Relaxed surfaces of ErFe2Si2 (I4/mmm)

Miller indices refer to the conventional cell with roughly a = 3.9 Å, c = 9.7 Å. A slab's termination, or an adsorbate's site, needn't be the most stable one. Unless it was free, the lattice is the bulk crystal's, which may come from another functional.

A (001) slab with H added as an adsorbate (4 Er, 8 Fe, 1 H and 8 Si atoms), relaxed in RPBE with the first 13 atoms held:
21
Lattice="5.6091 0 0 0 5.6091 0 0 0 24.8447" pbc="T T F"
Er 0 0 6.841
Si 2.805 0 7.668
Si 0 2.805 7.668
Fe 1.436 1.436 8.78
Fe 4.174 1.436 8.78
Fe 1.436 4.174 8.78
Fe 4.174 4.174 8.78
Si 0 0 9.858
Si 2.805 2.805 9.968
Er 2.805 0 11.172
Er 0 2.805 11.172
Si 0 0 12.376
Si 2.805 2.805 12.487
Fe 1.376 1.365 13.592
Fe 4.228 1.357 13.56
Fe 1.376 4.244 13.592
Fe 4.228 4.252 13.56
Si 2.801 0 14.7
Si 5.6 2.805 14.682
Er 2.904 2.805 15.528
H 5.239 2.805 16.262

A (001) slab with H added as an adsorbate (4 Er, 8 Fe, 1 H and 8 Si atoms), relaxed in RPBE with the first 13 atoms held:
21
Lattice="5.6091 0 0 0 5.6091 0 0 0 24.8447" pbc="T T F"
Er 0 0 6.841
Si 2.805 0 7.668
Si 0 2.805 7.668
Fe 1.436 1.436 8.78
Fe 4.174 1.436 8.78
Fe 1.436 4.174 8.78
Fe 4.174 4.174 8.78
Si 0 0 9.858
Si 2.805 2.805 9.968
Er 2.805 0 11.172
Er 0 2.805 11.172
Si 0 0 12.376
Si 2.805 2.805 12.487
Fe 1.378 1.361 13.578
Fe 4.231 1.361 13.578
Fe 1.378 4.248 13.578
Fe 4.231 4.248 13.578
Si 2.805 0 14.703
Si 0 2.805 14.689
Er 2.805 2.805 15.516
H 0 2.805 16.288

A (001) slab with N added as an adsorbate (4 Er, 8 Fe, 1 N and 8 Si atoms), relaxed in RPBE with the first 13 atoms held:
21
Lattice="5.6091 0 0 0 5.6091 0 0 0 24.8447" pbc="T T F"
Er 0 0 6.841
Si 2.805 0 7.668
Si 0 2.805 7.668
Fe 1.436 1.436 8.78
Fe 4.174 1.436 8.78
Fe 1.436 4.174 8.78
Fe 4.174 4.174 8.78
Si 0 0 9.858
Si 2.805 2.805 9.968
Er 2.805 0 11.172
Er 0 2.805 11.172
Si 0 0 12.376
Si 2.805 2.805 12.487
Fe 1.375 1.38 13.516
Fe 1.375 4.229 13.516
Fe 4.245 1.392 13.557
Fe 4.245 4.217 13.557
Si 2.813 0 14.576
Si 0.01 2.805 14.76
Er 2.65 2.805 15.833
N 0.6 2.804 16.353

A (001) slab (4 Er, 8 Fe and 8 Si atoms), relaxed in RPBE with the first 13 atoms held:
20
Lattice="5.6091 0 0 0 5.6091 0 0 0 24.8447" pbc="T T F"
Er 0 0 6.841
Si 2.805 0 7.668
Si 0 2.805 7.668
Fe 1.436 1.436 8.78
Fe 4.174 1.436 8.78
Fe 1.436 4.174 8.78
Fe 4.174 4.174 8.78
Si 0 0 9.858
Si 2.805 2.805 9.968
Er 2.805 0 11.172
Er 0 2.805 11.172
Si 0 0 12.376
Si 2.805 2.805 12.487
Fe 1.369 1.369 13.564
Fe 4.24 1.369 13.564
Fe 1.369 4.24 13.564
Fe 4.24 4.24 13.564
Si 2.805 0 14.675
Si 0 2.805 14.675
Er 2.805 2.805 15.502
